Relaxed structures from a DFT study of the reaction Cl* + H* → HCl(g) (recombinative desorption) at the two atoms of one dimer (Ge-Cl and Ge-H) on otherwise H-covered Ge(001)-2×1, strained by −3.0% in its plane

They can include metastable forms and reference structures, such as a clean host or a free molecule. Learned potentials proposed many of the starting structures, and made any amorphous part.

A slab (ClGe112H47), relaxed in r2SCAN+rVV10 with the first 64 atoms held:
160
Lattice="15.5209 0 0 0 15.5209 0 0 0 25" pbc="T T F"
H 1.94 0.792 6
H 5.82 0.792 6
H 9.701 0.792 6
H 13.581 0.792 6
H 1.94 3.088 6
H 5.82 3.088 6
H 9.701 3.088 6
H 13.581 3.088 6
H 1.94 4.672 6
H 5.82 4.672 6
H 9.701 4.672 6
H 13.581 4.672 6
H 1.94 6.968 6
H 5.82 6.968 6
H 9.701 6.968 6
H 13.581 6.968 6
H 1.94 8.552 6
H 5.82 8.552 6
H 9.701 8.552 6
H 13.581 8.552 6
H 1.94 10.849 6
H 5.82 10.849 6
H 9.701 10.849 6
H 13.581 10.849 6
H 1.94 12.433 6
H 5.82 12.433 6
H 9.701 12.433 6
H 13.581 12.433 6
H 1.94 14.729 6
H 5.82 14.729 6
H 9.701 14.729 6
H 13.581 14.729 6
Ge 1.94 1.94 7.026
Ge 5.82 1.94 7.026
Ge 9.701 1.94 7.026
Ge 13.581 1.94 7.026
Ge 1.94 5.82 7.026
Ge 5.82 5.82 7.026
Ge 9.701 5.82 7.026
Ge 13.581 5.82 7.026
Ge 1.94 9.701 7.026
Ge 5.82 9.701 7.026
Ge 9.701 9.701 7.026
Ge 13.581 9.701 7.026
Ge 1.94 13.581 7.026
Ge 5.82 13.581 7.026
Ge 9.701 13.581 7.026
Ge 13.581 13.581 7.026
Ge 0 1.94 8.47
Ge 3.88 1.94 8.47
Ge 7.76 1.94 8.47
Ge 11.641 1.94 8.47
Ge 0 5.82 8.47
Ge 3.88 5.82 8.47
Ge 7.76 5.82 8.47
Ge 11.641 5.82 8.47
Ge 0 9.701 8.47
Ge 3.88 9.701 8.47
Ge 7.76 9.701 8.47
Ge 11.641 9.701 8.47
Ge 0 13.581 8.47
Ge 3.88 13.581 8.47
Ge 7.76 13.581 8.47
Ge 11.641 13.581 8.47
Ge 3.91 0 9.909
Ge 7.732 0 9.909
Ge 11.67 0 9.909
Ge 15.492 0 9.909
Ge 3.906 3.879 9.907
Ge 7.731 3.881 9.909
Ge 11.67 3.88 9.908
Ge 15.493 3.88 9.908
Ge 3.908 7.76 9.908
Ge 7.731 7.761 9.908
Ge 11.671 7.76 9.91
Ge 15.492 7.761 9.909
Ge 3.907 11.641 9.907
Ge 7.731 11.641 9.909
Ge 11.671 11.64 9.908
Ge 15.493 11.641 9.908
Ge 1.94 0 11.279
Ge 9.701 0 11.279
Ge 1.94 3.881 11.279
Ge 9.702 3.879 11.278
Ge 1.94 7.76 11.28
Ge 9.7 7.76 11.278
Ge 1.94 11.64 11.279
Ge 9.702 11.642 11.278
Ge 5.821 0 11.426
Ge 13.581 0 11.425
Ge 5.817 3.876 11.42
Ge 13.582 3.879 11.424
Ge 5.82 7.76 11.423
Ge 13.582 7.761 11.426
Ge 5.817 11.645 11.421
Ge 13.582 11.642 11.423
Ge 1.94 1.94 12.68
Ge 9.7 1.94 12.682
Ge 1.941 5.821 12.681
Ge 9.704 5.82 12.681
Ge 1.941 9.7 12.681
Ge 9.704 9.7 12.681
Ge 1.941 13.581 12.681
Ge 9.701 13.58 12.682
Ge 5.82 1.94 12.91
Ge 13.582 1.94 12.91
Ge 5.809 5.817 12.902
Ge 13.585 5.818 12.908
Ge 5.809 9.704 12.901
Ge 13.586 9.703 12.908
Ge 5.82 13.581 12.91
Ge 13.582 13.581 12.91
Ge 0.096 1.941 14.248
Ge 3.785 1.94 14.248
Ge 7.856 1.941 14.249
Ge 11.546 1.94 14.249
Ge 0.097 5.821 14.249
Ge 7.843 5.791 14.235
Ge 11.552 5.814 14.249
Ge 0.097 9.7 14.249
Ge 7.843 9.73 14.236
Ge 11.553 9.707 14.249
Ge 0.096 13.581 14.248
Ge 3.785 13.58 14.249
Ge 7.856 13.58 14.249
Ge 11.546 13.581 14.249
Ge 3.783 5.821 14.252
Ge 3.783 9.699 14.252
Ge 8.483 7.76 15.482
Ge 0.7 0 15.554
Ge 3.181 0 15.554
Ge 8.46 0 15.554
Ge 10.941 0 15.554
Ge 0.701 3.88 15.554
Ge 3.182 3.88 15.556
Ge 8.461 3.875 15.566
Ge 10.942 3.878 15.559
Ge 0.704 7.761 15.555
Ge 3.186 7.76 15.561
Ge 10.97 7.761 15.554
Ge 0.701 11.641 15.554
Ge 3.182 11.641 15.556
Ge 8.461 11.647 15.566
Ge 10.941 11.643 15.559
H 0.12 0 16.976
H 3.761 0.001 16.976
H 7.88 0 16.976
H 11.521 0.001 16.977
H 0.12 3.879 16.976
H 3.762 3.88 16.978
H 7.874 3.881 16.983
H 11.524 3.88 16.98
H 0.119 7.76 16.975
H 3.765 7.761 16.982
H 11.496 7.761 16.995
H 0.12 11.64 16.976
H 3.763 11.642 16.978
H 7.873 11.64 16.982
H 11.524 11.642 16.98
Cl 7.64 7.759 17.506

A slab (Ge112H46), relaxed in r2SCAN+rVV10 with the first 64 atoms held:
158
Lattice="15.5209 0 0 0 15.5209 0 0 0 25" pbc="T T F"
H 1.94 0.792 6
H 5.82 0.792 6
H 9.701 0.792 6
H 13.581 0.792 6
H 1.94 3.088 6
H 5.82 3.088 6
H 9.701 3.088 6
H 13.581 3.088 6
H 1.94 4.672 6
H 5.82 4.672 6
H 9.701 4.672 6
H 13.581 4.672 6
H 1.94 6.968 6
H 5.82 6.968 6
H 9.701 6.968 6
H 13.581 6.968 6
H 1.94 8.552 6
H 5.82 8.552 6
H 9.701 8.552 6
H 13.581 8.552 6
H 1.94 10.849 6
H 5.82 10.849 6
H 9.701 10.849 6
H 13.581 10.849 6
H 1.94 12.433 6
H 5.82 12.433 6
H 9.701 12.433 6
H 13.581 12.433 6
H 1.94 14.729 6
H 5.82 14.729 6
H 9.701 14.729 6
H 13.581 14.729 6
Ge 1.94 1.94 7.026
Ge 5.82 1.94 7.026
Ge 9.701 1.94 7.026
Ge 13.581 1.94 7.026
Ge 1.94 5.82 7.026
Ge 5.82 5.82 7.026
Ge 9.701 5.82 7.026
Ge 13.581 5.82 7.026
Ge 1.94 9.701 7.026
Ge 5.82 9.701 7.026
Ge 9.701 9.701 7.026
Ge 13.581 9.701 7.026
Ge 1.94 13.581 7.026
Ge 5.82 13.581 7.026
Ge 9.701 13.581 7.026
Ge 13.581 13.581 7.026
Ge 0 1.94 8.47
Ge 3.88 1.94 8.47
Ge 7.76 1.94 8.47
Ge 11.641 1.94 8.47
Ge 0 5.82 8.47
Ge 3.88 5.82 8.47
Ge 7.76 5.82 8.47
Ge 11.641 5.82 8.47
Ge 0 9.701 8.47
Ge 3.88 9.701 8.47
Ge 7.76 9.701 8.47
Ge 11.641 9.701 8.47
Ge 0 13.581 8.47
Ge 3.88 13.581 8.47
Ge 7.76 13.581 8.47
Ge 11.641 13.581 8.47
Ge 3.912 0 9.91
Ge 7.735 0 9.909
Ge 11.674 0 9.908
Ge 15.496 0 9.907
Ge 3.905 3.88 9.908
Ge 7.73 3.881 9.908
Ge 11.67 3.882 9.91
Ge 15.486 3.882 9.911
Ge 3.905 7.76 9.907
Ge 7.735 7.761 9.904
Ge 11.678 7.76 9.911
Ge 15.489 7.761 9.908
Ge 3.905 11.641 9.908
Ge 7.73 11.64 9.909
Ge 11.67 11.639 9.91
Ge 15.486 11.64 9.911
Ge 1.942 0 11.278
Ge 9.705 0 11.277
Ge 1.937 3.88 11.277
Ge 9.697 3.875 11.28
Ge 1.938 7.761 11.278
Ge 9.701 7.761 11.275
Ge 1.937 11.641 11.277
Ge 9.697 11.645 11.28
Ge 5.825 0 11.426
Ge 13.587 0 11.421
Ge 5.819 3.875 11.422
Ge 13.577 3.888 11.434
Ge 5.823 7.76 11.414
Ge 13.588 7.76 11.434
Ge 5.818 11.646 11.422
Ge 13.578 11.633 11.433
Ge 1.941 1.94 12.679
Ge 9.707 1.937 12.682
Ge 1.939 5.82 12.678
Ge 9.74 5.826 12.684
Ge 1.94 9.701 12.679
Ge 9.741 9.695 12.686
Ge 1.942 13.581 12.68
Ge 9.707 13.584 12.682
Ge 5.824 1.94 12.913
Ge 13.584 1.939 12.905
Ge 5.812 5.824 12.896
Ge 13.563 5.825 12.928
Ge 5.812 9.697 12.896
Ge 13.564 9.696 12.927
Ge 5.824 13.581 12.913
Ge 13.584 13.582 12.905
Ge 0.097 1.941 14.247
Ge 3.786 1.94 14.247
Ge 7.862 1.94 14.249
Ge 11.554 1.946 14.246
Ge 0.093 5.822 14.244
Ge 3.784 5.82 14.247
Ge 7.84 5.787 14.249
Ge 0.094 9.699 14.244
Ge 3.785 9.701 14.247
Ge 7.839 9.734 14.25
Ge 0.097 13.58 14.247
Ge 3.787 13.581 14.247
Ge 7.862 13.581 14.249
Ge 11.554 13.575 14.246
Ge 11.548 5.925 14.307
Ge 11.549 9.596 14.307
Ge 8.852 7.76 15.182
Ge 10.987 3.911 15.533
Ge 10.987 11.61 15.533
Ge 0.7 0 15.551
Ge 3.181 0 15.553
Ge 8.47 0 15.556
Ge 10.952 0 15.551
Ge 0.7 3.883 15.551
Ge 3.182 3.879 15.552
Ge 8.508 3.868 15.558
Ge 0.702 7.761 15.551
Ge 3.183 7.761 15.551
Ge 0.7 11.638 15.551
Ge 3.182 11.642 15.552
Ge 8.508 11.653 15.558
Ge 11.224 7.761 15.969
H 0.123 -0.001 16.975
H 3.763 0.001 16.975
H 7.89 -0.001 16.979
H 11.527 0.001 16.975
H 0.124 3.88 16.975
H 3.764 3.882 16.974
H 7.902 3.889 16.969
H 11.529 3.873 16.972
H 0.129 7.76 16.976
H 3.764 7.761 16.974
H 0.125 11.64 16.975
H 3.764 11.64 16.974
H 7.902 11.631 16.969
H 11.529 11.649 16.972

A slab (Ge112H46), relaxed in r2SCAN+rVV10 with the first 64 atoms held:
158
Lattice="15.5209 0 0 0 15.5209 0 0 0 25" pbc="T T F"
H 1.94 0.792 6
H 5.82 0.792 6
H 9.701 0.792 6
H 13.581 0.792 6
H 1.94 3.088 6
H 5.82 3.088 6
H 9.701 3.088 6
H 13.581 3.088 6
H 1.94 4.672 6
H 5.82 4.672 6
H 9.701 4.672 6
H 13.581 4.672 6
H 1.94 6.968 6
H 5.82 6.968 6
H 9.701 6.968 6
H 13.581 6.968 6
H 1.94 8.552 6
H 5.82 8.552 6
H 9.701 8.552 6
H 13.581 8.552 6
H 1.94 10.849 6
H 5.82 10.849 6
H 9.701 10.849 6
H 13.581 10.849 6
H 1.94 12.433 6
H 5.82 12.433 6
H 9.701 12.433 6
H 13.581 12.433 6
H 1.94 14.729 6
H 5.82 14.729 6
H 9.701 14.729 6
H 13.581 14.729 6
Ge 1.94 1.94 7.026
Ge 5.82 1.94 7.026
Ge 9.701 1.94 7.026
Ge 13.581 1.94 7.026
Ge 1.94 5.82 7.026
Ge 5.82 5.82 7.026
Ge 9.701 5.82 7.026
Ge 13.581 5.82 7.026
Ge 1.94 9.701 7.026
Ge 5.82 9.701 7.026
Ge 9.701 9.701 7.026
Ge 13.581 9.701 7.026
Ge 1.94 13.581 7.026
Ge 5.82 13.581 7.026
Ge 9.701 13.581 7.026
Ge 13.581 13.581 7.026
Ge 0 1.94 8.47
Ge 3.88 1.94 8.47
Ge 7.76 1.94 8.47
Ge 11.641 1.94 8.47
Ge 0 5.82 8.47
Ge 3.88 5.82 8.47
Ge 7.76 5.82 8.47
Ge 11.641 5.82 8.47
Ge 0 9.701 8.47
Ge 3.88 9.701 8.47
Ge 7.76 9.701 8.47
Ge 11.641 9.701 8.47
Ge 0 13.581 8.47
Ge 3.88 13.581 8.47
Ge 7.76 13.581 8.47
Ge 11.641 13.581 8.47
Ge 3.906 0 9.907
Ge 7.728 0 9.908
Ge 11.667 0 9.909
Ge 15.489 0 9.91
Ge 3.915 3.881 9.911
Ge 7.731 3.882 9.91
Ge 11.671 3.881 9.909
Ge 15.496 3.88 9.908
Ge 3.912 7.76 9.908
Ge 7.723 7.761 9.911
Ge 11.667 7.76 9.904
Ge 15.496 7.761 9.907
Ge 3.915 11.639 9.911
Ge 7.731 11.639 9.91
Ge 11.671 11.64 9.908
Ge 15.496 11.641 9.908
Ge 1.938 0 11.278
Ge 9.697 0 11.277
Ge 1.943 3.88 11.277
Ge 9.704 3.877 11.28
Ge 1.942 7.76 11.278
Ge 9.7 7.76 11.275
Ge 1.943 11.641 11.277
Ge 9.704 11.645 11.28
Ge 5.815 0 11.421
Ge 13.577 0 11.426
Ge 5.824 3.888 11.433
Ge 13.583 3.875 11.422
Ge 5.814 7.761 11.435
Ge 13.578 7.761 11.414
Ge 5.824 11.633 11.433
Ge 13.583 11.646 11.422
Ge 1.939 1.94 12.679
Ge 9.695 1.938 12.681
Ge 1.941 5.82 12.679
Ge 9.662 5.827 12.686
Ge 1.941 9.701 12.678
Ge 9.662 9.695 12.685
Ge 1.939 13.581 12.679
Ge 9.695 13.584 12.681
Ge 5.817 1.939 12.904
Ge 13.578 1.94 12.913
Ge 5.838 5.825 12.927
Ge 13.589 5.824 12.896
Ge 5.839 9.696 12.928
Ge 13.59 9.697 12.896
Ge 5.817 13.582 12.904
Ge 13.578 13.581 12.913
Ge 0.094 1.94 14.247
Ge 3.784 1.941 14.246
Ge 7.847 1.946 14.246
Ge 11.539 1.941 14.248
Ge 0.096 5.819 14.247
Ge 3.787 5.822 14.243
Ge 0.096 9.702 14.247
Ge 3.787 9.699 14.244
Ge 11.562 9.732 14.25
Ge 0.094 13.581 14.247
Ge 3.784 13.58 14.246
Ge 7.847 13.575 14.246
Ge 11.539 13.58 14.248
Ge 11.563 5.789 14.251
Ge 7.853 5.926 14.307
Ge 7.855 9.595 14.307
Ge 10.551 7.761 15.191
Ge 8.449 0 15.55
Ge 8.415 3.911 15.533
Ge 3.177 7.76 15.55
Ge 8.415 11.609 15.533
Ge 0.699 0 15.553
Ge 3.18 0 15.551
Ge 10.932 0 15.554
Ge 0.699 3.879 15.552
Ge 3.18 3.883 15.55
Ge 10.894 3.869 15.557
Ge 0.697 7.76 15.552
Ge 0.699 11.642 15.552
Ge 3.18 11.637 15.55
Ge 10.894 11.652 15.557
Ge 8.177 7.76 15.97
H 0.118 0 16.975
H 3.758 0.001 16.975
H 7.874 -0.001 16.974
H 11.512 0 16.977
H 0.116 3.881 16.974
H 3.757 3.881 16.974
H 7.873 3.872 16.971
H 11.5 3.891 16.969
H 0.111 7.76 16.972
H 3.751 7.761 16.975
H 0.116 11.639 16.974
H 3.757 11.641 16.974
H 7.873 11.647 16.971
H 11.5 11.631 16.969
